Relaxed surfaces of LaCsS2Cd2Te2 (R-3m)

Miller indices refer to the conventional cell with roughly a = 4.5 Å, c = 45.8 Å. A slab's termination, or an adsorbate's site, needn't be the most stable one. Unless it was free, the lattice is the bulk crystal's, which may come from another functional.

A (0001) slab (4 Cd, 2 Cs, 2 La, 4 S and 4 Te atoms), relaxed in r2SCAN+rVV10:
16
Lattice="4.5272 0 0 0 7.8414 0 0 0 31.6841" pbc="T T F"
Cs 0 0.173 8.611
Te 0 5.216 10.801
Te 2.264 1.355 11.04
Cd 0 2.715 12.049
Cd 2.264 6.481 11.981
S 0 2.621 14.548
S 2.264 6.524 14.504
La 2.264 1.307 15.842
La 0 5.228 15.842
S 0 7.834 17.136
S 2.264 3.931 17.18
Cd 0 7.741 19.635
Cd 2.264 3.974 19.703
Te 2.264 1.258 20.644
Te 0 5.24 20.883
Cs 0 2.441 23.073

A (0001) slab (2 Cd, 1 Cs, 1 La, 2 S and 2 Te atoms), relaxed in r2SCAN+rVV10 with the first 2 atoms held:
8
Lattice="4.5272 0 0 -2.2636 3.9207 0 0 0 28.9485" pbc="T T F"
S 0 2.614 14.526
La 2.264 1.307 15.842
Cs 0 0 8.347
Te 2.264 1.307 10.881
Cd 0 2.614 12.086
S 0 0 17.036
Cd 0 0 19.638
Te 2.264 1.307 20.671

A (01-12) slab (6 Cd, 3 Cs, 3 La, 6 S and 6 Te atoms), relaxed in r2SCAN+rVV10:
24
Lattice="4.5272 0 0 0 15.5257 0 0 0 27.9747" pbc="T T F"
S 0 14.51 8.937
Te 2.264 10.437 9.095
Cd 0 12.087 9.084
Cs 0 7.139 9.681
La 2.264 15.394 10.481
Te 2.264 4.165 10.772
Cd 2.264 10.708 11.969
S 0 0.741 12.068
Cd 0 3.306 12.207
S 2.264 13.248 12.352
Te 0 9.28 12.902
Cs 2.264 6.443 13.987
La 0 14.206 13.987
Te 0 3.606 15.073
S 2.264 15.163 15.623
Cd 0 9.58 15.768
S 0 12.144 15.907
Cd 2.264 2.177 16.006
Te 2.264 8.72 17.203
La 2.264 13.017 17.494
Cs 0 5.747 18.294
Cd 0 0.798 18.891
Te 2.264 2.448 18.88
S 0 13.901 19.038

A (10-11) slab (12 Cd, 6 Cs, 6 La, 12 S and 12 Te atoms), relaxed in r2SCAN+rVV10 with the first 18 atoms held:
48
Lattice="9.0545 0 0 -2.2636 15.3598 0 0 0 28.0995" pbc="T T F"
Cs 0 7.847 12.096
Cs 4.527 7.847 12.096
S 2.264 14.271 12.86
S 6.791 14.271 12.86
Cd 2.264 11.769 13.073
Cd 6.791 11.769 13.073
Te 2.264 5.232 13.631
Te 6.791 5.232 13.631
La 2.264 0.334 14.05
La 6.791 0.334 14.05
Te 0 10.795 14.468
Te 4.527 10.795 14.468
Cd 0 4.258 15.026
Cd 4.527 4.258 15.026
S 0 1.756 15.24
S 4.527 1.756 15.24
Cs 2.264 8.18 16.003
Cs 6.791 8.18 16.003
Cs 2.661 6.693 7.737
S 0.11 14.432 9.082
S 4.409 14.448 9.071
Te 4.523 3.979 9.423
Te -0.009 5.056 9.514
Cd 0.055 12.171 9.918
Cd 4.47 12.194 9.924
La -0.005 0.108 10.333
La 4.523 0.575 10.36
Te 2.273 10.537 10.405
Te 6.782 10.68 10.403
Cd 2.164 4.102 10.979
Cd 6.867 4.123 10.97
S 2.092 1.613 11.561
S 6.953 1.626 11.561
S 0.171 14.414 16.539
S 4.365 14.401 16.539
Cd 0.1 11.925 17.12
Cd 4.451 11.904 17.129
La 0.005 0.092 17.739
Te 4.537 5.347 17.696
Te -0.009 5.49 17.695
La 4.532 0.559 17.766
Cd 6.849 3.832 18.175
Cd 2.209 3.856 18.182
Te 2.273 10.971 18.586
Te 6.795 12.048 18.677
S 2.153 1.595 19.018
S 6.909 1.579 19.029
Cs -0.397 9.334 20.363

A (11-26) slab (10 Cd, 5 Cs, 5 La, 10 S and 10 Te atoms), relaxed in r2SCAN+rVV10:
40
Lattice="7.8414 0 0 2.6138 15.9597 0 0 0 27.8518" pbc="T T F"
Te 2.787 8.389 8.241
Cs 1.639 4.771 8.951
Cd 8.107 8.693 9.333
S 7.775 11.097 9.425
La 2.708 11.465 9.851
S 4.894 13.216 10.006
Te 6.513 6.605 10.156
Cd 3.965 7.766 10.702
Te 7.827 1.111 10.796
Cd 4.634 15.31 11.189
Cs 5.218 3.478 11.737
S 4.233 10.061 11.714
La 6.593 11.83 11.887
S 9.366 12.802 12.132
Te 2.582 6.048 12.485
Cd 7.773 7.135 12.668
Cd 9.33 15.279 12.722
Te 3.959 0.072 13.114
S 7.866 9.558 13.318
Cs 1.307 2.843 13.926
La 2.614 10.823 13.926
S 5.203 12.087 14.533
Te 6.496 5.614 14.738
Cd 3.739 6.367 15.13
Cd 5.296 14.51 15.184
Te 2.646 15.598 15.367
S 3.703 8.844 15.72
La 6.476 9.816 15.965
Cs 5.237 2.208 16.115
S 8.836 11.584 16.138
Cd 8.435 6.336 16.663
Te 2.628 4.575 17.056
Cd 9.104 13.88 17.15
Te 6.556 15.04 17.696
S 8.175 8.429 17.846
La 2.519 10.181 18.001
S 5.294 10.549 18.427
Cd 4.962 12.953 18.519
Cs 0.974 0.915 18.9
Te 2.44 13.257 19.611

A (11-20) slab (10 Cd, 5 Cs, 5 La, 10 S and 10 Te atoms), relaxed in r2SCAN+rVV10:
40
Lattice="7.8414 0 0 2.6138 15.3041 0 0 0 25.4345" pbc="T T F"
Cs 5.228 7.652 7.65
Te 7.69 4.769 7.909
Te 2.765 10.535 7.909
S 2.495 1.226 8.315
S 7.96 14.078 8.315
La 0 0 8.593
Cd 2.112 3.582 8.84
Cd 8.344 11.722 8.84
Cs 1.307 7.652 10.103
Cd 6.632 3.983 10.37
Te 3.955 4.986 10.383
Te 6.5 10.318 10.383
Cd 3.823 11.321 10.37
La 3.921 0 10.464
S 6.528 1.413 10.572
S 3.928 13.891 10.572
La 0 0 12.717
S 2.604 1.39 12.717
Cd 2.679 3.924 12.717
Te 7.892 5.01 12.717
Cs 5.228 7.652 12.717
Te 2.563 10.294 12.717
Cd 7.776 11.38 12.717
S 7.851 13.914 12.717
S 6.528 1.413 14.862
S 3.928 13.891 14.862
La 3.921 0 14.971
Cd 6.632 3.983 15.064
Te 3.955 4.986 15.052
Te 6.5 10.318 15.052
Cd 3.823 11.321 15.064
Cs 1.307 7.652 15.331
Cd 2.112 3.582 16.594
Cd 8.344 11.722 16.594
La 0 0 16.842
S 2.495 1.226 17.119
S 7.96 14.078 17.119
Te 7.69 4.769 17.525
Te 2.765 10.535 17.525
Cs 5.228 7.652 17.785
